Relaxed structures from a DFT study of the reaction Ru(chd)(CO)3* → Ru(CO)3* + chd* on Ru(0001) precovered with 10.1 H per nm²

They can include metastable forms and reference structures, such as a clean host or a free molecule. Learned potentials proposed many of the starting structures, and made any amorphous part.

A slab (H16Ru100), relaxed in rev-vdW-DF2 with the first 50 atoms held:
116
Lattice="13.5531 0 0 -6.7765 11.7373 0 0 0 25" pbc="T T F"
Ru 0 1.565 6
Ru 2.711 1.565 6
Ru 5.421 1.565 6
Ru 8.132 1.565 6
Ru 10.842 1.565 6
Ru -1.355 3.912 6
Ru 1.355 3.912 6
Ru 4.066 3.912 6
Ru 6.777 3.912 6
Ru 9.487 3.912 6
Ru -2.711 6.26 6
Ru 0 6.26 6
Ru 2.711 6.26 6
Ru 5.421 6.26 6
Ru 8.132 6.26 6
Ru -4.066 8.607 6
Ru -1.355 8.607 6
Ru 1.355 8.607 6
Ru 4.066 8.607 6
Ru 6.776 8.607 6
Ru -5.421 10.955 6
Ru -2.711 10.955 6
Ru 0 10.955 6
Ru 2.711 10.955 6
Ru 5.421 10.955 6
Ru 1.355 0.782 8.138
Ru 4.066 0.782 8.138
Ru 6.777 0.782 8.138
Ru 9.487 0.782 8.138
Ru 12.198 0.782 8.138
Ru 0 3.13 8.138
Ru 2.711 3.13 8.138
Ru 5.421 3.13 8.138
Ru 8.132 3.13 8.138
Ru 10.843 3.13 8.138
Ru -1.355 5.477 8.138
Ru 1.355 5.477 8.138
Ru 4.066 5.477 8.138
Ru 6.777 5.477 8.138
Ru 9.487 5.477 8.138
Ru -2.711 7.825 8.138
Ru 0 7.825 8.138
Ru 2.711 7.825 8.138
Ru 5.421 7.825 8.138
Ru 8.132 7.825 8.138
Ru -4.066 10.172 8.138
Ru -1.355 10.172 8.138
Ru 1.355 10.172 8.138
Ru 4.066 10.172 8.138
Ru 6.777 10.172 8.138
Ru 0 1.565 10.269
Ru 2.711 1.564 10.27
Ru 5.421 1.565 10.268
Ru 8.134 1.563 10.264
Ru 10.842 1.562 10.262
Ru -1.356 3.911 10.256
Ru 1.355 3.914 10.258
Ru 4.067 3.914 10.257
Ru 6.777 3.915 10.263
Ru 9.488 3.913 10.26
Ru -2.706 6.258 10.267
Ru 0.005 6.262 10.266
Ru 2.712 6.261 10.271
Ru 5.417 6.264 10.261
Ru 8.131 6.257 10.265
Ru -4.063 8.606 10.27
Ru -1.351 8.603 10.264
Ru 1.364 8.602 10.251
Ru 4.067 8.6 10.262
Ru 6.777 8.607 10.258
Ru -5.42 10.956 10.27
Ru -2.709 10.954 10.27
Ru 0.005 10.953 10.263
Ru 2.712 10.95 10.271
Ru 5.418 10.955 10.264
Ru 1.362 5.479 12.328
Ru 4.069 5.487 12.325
Ru 6.739 5.496 12.346
Ru 0.033 7.831 12.342
Ru 2.715 7.823 12.324
Ru 5.419 7.822 12.323
Ru 1.353 10.134 12.343
Ru 4.067 10.133 12.345
Ru 1.361 0.78 12.392
Ru 4.065 0.784 12.393
Ru 6.775 0.757 12.391
Ru 9.49 0.759 12.394
Ru 12.202 0.758 12.392
Ru 8.113 3.141 12.39
Ru 10.859 3.142 12.385
Ru 0.017 3.162 12.363
Ru 2.712 3.17 12.361
Ru 5.409 3.159 12.362
Ru -1.314 5.471 12.368
Ru 9.467 5.49 12.394
Ru -2.689 7.836 12.392
Ru 8.103 7.821 12.362
Ru 6.757 10.143 12.362
Ru -4.065 10.173 12.394
Ru -1.333 10.158 12.363
H 2.709 0.004 13.442
H -1.354 2.366 13.409
H 1.356 2.405 13.42
H 4.061 2.406 13.422
H 6.774 2.365 13.413
H 9.487 2.351 13.403
H -2.698 4.692 13.413
H 8.106 4.709 13.423
H -1.304 7.034 13.416
H 9.47 7.033 13.418
H -2.69 9.376 13.434
H 8.084 9.36 13.429
H -1.334 11.73 13.433
H 1.36 11.71 13.422
H 4.063 11.711 13.425
H 6.756 11.725 13.426
